Relaxed structures: ScRh6As4

One point defect at a time was put into ScRh6As4: Rh vacancy (11-fold site); Rh vacancy (4-fold site). The perfect cell has 33 atoms. Its lattice was held, and the atoms relaxed.

ScRh6As4 (P-6m2), relaxed in r2SCAN:
{"group": "P-6m2", "cell": {"a": 7.208, "c": 3.721}, "sites": [["As", "1c", "1/3", "2/3", 0], ["As", "3k", 0.3742, 0.1871, 0.5], ["Rh", "3j", 0.5335, 0.067, 0], ["Rh", "3k", 0.1936, 0.3873, 0.5], ["Sc", "1a", 0, 0, 0]]}

ScRh6As4 (P-6m2), relaxed in PBEsol:
{"group": "P-6m2", "cell": {"a": 7.154, "c": 3.713}, "sites": [["As", "1c", "1/3", "2/3", 0], ["As", "3k", 0.376, 0.188, 0.5], ["Rh", "3j", 0.5336, 0.0671, 0], ["Rh", "3k", 0.1948, 0.3897, 0.5], ["Sc", "1a", 0, 0, 0]]}

A neutral Rh vacancy (11-fold site) in ScRh6As4 (P-6m2), 33-atom cell, relaxed in r2SCAN:
32
Lattice="7.2083 0 3.721 -3.6041 6.2425 3.721 -3.6041 -6.2425 3.721" pbc="T T T"
Rh 1.293 -3.263 3.721
As -3.494 -2.145 3.721
Sc 0.031 -0.034 3.716
Rh -3.575 0.398 3.712
Rh 3.569 0.414 3.737
Rh -2.178 2.944 3.705
As -1.595 -5.077 5.568
As 1.559 -5.058 5.573
Rh -3.589 -3.816 5.58
Rh 3.586 -3.803 5.563
As -0.005 -2.306 5.568
Rh -5.08 -1.22 5.566
Rh -2.121 -1.204 5.599
Rh 2.121 -1.233 5.597
Rh 5.114 -1.226 5.583
As -5.214 1.158 5.595
As -2.049 1.179 5.59
As 2.03 1.159 5.589
As 5.2 1.16 5.581
Rh -0.007 2.41 5.599
As -3.609 3.92 5.595
As 3.616 3.905 5.574
Rh -1.487 5.02 5.581
Rh 1.513 5.044 5.563
Rh -1.401 -3.323 7.378
As -3.596 -2.081 7.442
Sc -7.163 -0.01 7.447
Sc 0.034 -0.019 7.442
Rh -3.736 0.512 7.441
As 0.004 4.155 7.442
Rh 1.472 -3.346 7.451
Rh 2.177 2.875 7.505

A neutral Rh vacancy (11-fold site) in ScRh6As4 (P-6m2), 33-atom cell, relaxed in PBEsol:
32
Lattice="7.1544 0 3.7131 -3.5772 6.1959 3.7131 -3.5772 -6.1959 3.7131" pbc="T T T"
Rh 1.298 -3.244 3.715
As -3.451 -2.138 3.713
Sc 0.045 -0.008 3.708
Rh -3.555 0.397 3.707
Rh 3.547 0.412 3.724
Rh -2.16 2.918 3.703
Sc -3.548 6.161 3.718
As -1.578 -5.028 5.542
Rh 3.558 -3.769 5.549
As -0.008 -2.301 5.549
Rh -5.031 -1.219 5.549
As 1.534 -5.016 5.56
Rh -3.57 -3.772 5.57
Rh -2.111 -1.197 5.591
Rh 2.117 -1.229 5.59
Rh 5.059 -1.218 5.569
As -5.166 1.157 5.59
As -2.044 1.18 5.579
As 2.028 1.159 5.579
As 5.145 1.16 5.57
Rh -0.004 2.41 5.587
As -3.589 3.88 5.598
As 3.588 3.86 5.56
Rh -1.471 4.98 5.57
Rh 1.488 4.995 5.552
Rh -1.397 -3.307 7.368
Rh 1.456 -3.316 7.432
As -3.572 -2.062 7.426
Sc 0.044 -0.025 7.426
Rh -3.696 0.498 7.424
As 0 4.124 7.426
Rh 2.165 2.863 7.485

A neutral Rh vacancy (4-fold site) in ScRh6As4 (P-6m2), 33-atom cell, relaxed in r2SCAN:
32
Lattice="7.2083 0 3.721 -3.6041 6.2425 3.721 -3.6041 -6.2425 3.721" pbc="T T T"
Rh -1.432 -3.347 3.698
Sc -0.022 0.013 3.721
Rh 3.637 0.438 3.691
Rh 2.183 2.913 3.744
Rh -2.188 2.953 3.662
Sc -3.498 6.169 3.712
As -3.633 -2.051 3.768
Rh -3.651 0.419 3.779
As -1.564 -5.081 5.59
As 1.606 -5.089 5.581
Rh -3.574 -3.807 5.596
Rh 3.598 -3.797 5.597
As 0.015 -2.348 5.573
Rh -2.094 -1.244 5.566
Rh 2.092 -1.164 5.585
Rh 5.079 -1.19 5.611
As -5.256 1.01 5.585
As -2.04 1.131 5.603
As 2.039 1.224 5.576
As 5.208 1.201 5.56
Rh -0.034 2.439 5.552
As -3.645 3.865 5.587
As 3.706 4.047 5.578
Rh -1.55 5.013 5.578
Rh 1.483 5.025 5.566
As -3.644 -2.071 7.395
Rh -3.689 0.371 7.408
Rh 2.16 2.914 7.442
As 0.003 4.16 7.442
Rh 1.438 -3.233 7.476
Sc 0.117 -0.055 7.451
Rh -2.165 2.874 7.471

A neutral Rh vacancy (4-fold site) in ScRh6As4 (P-6m2), 33-atom cell, relaxed in PBEsol:
32
Lattice="7.1544 0 3.7131 -3.5772 6.1959 3.7131 -3.5772 -6.1959 3.7131" pbc="T T T"
Rh -1.424 -3.326 3.698
Sc -0.021 0.012 3.713
Rh 3.606 0.428 3.69
Rh -2.17 2.926 3.666
Rh 2.168 2.896 3.728
Sc -3.497 6.132 3.712
As -3.612 -2.037 3.765
Rh -3.619 0.416 3.76
Rh -0.025 2.436 5.537
As -1.544 -5.035 5.578
As 1.58 -5.043 5.57
Rh -3.554 -3.769 5.585
Rh 3.579 -3.764 5.587
As 0.012 -2.341 5.561
Rh -2.09 -1.233 5.555
Rh 2.088 -1.168 5.568
Rh 5.032 -1.196 5.602
As -5.207 0.988 5.575
As -2.034 1.14 5.585
As 2.038 1.219 5.563
As 5.15 1.192 5.555
As -3.614 3.821 5.577
As 3.695 4.016 5.564
Rh -1.522 4.972 5.572
Rh 1.472 4.979 5.553
As -3.619 -2.049 7.375
Sc 0.096 -0.037 7.427
Rh -3.643 0.378 7.399
Rh -2.145 2.859 7.449
Rh 2.147 2.891 7.426
As 0.007 4.127 7.426
Rh 1.428 -3.23 7.453
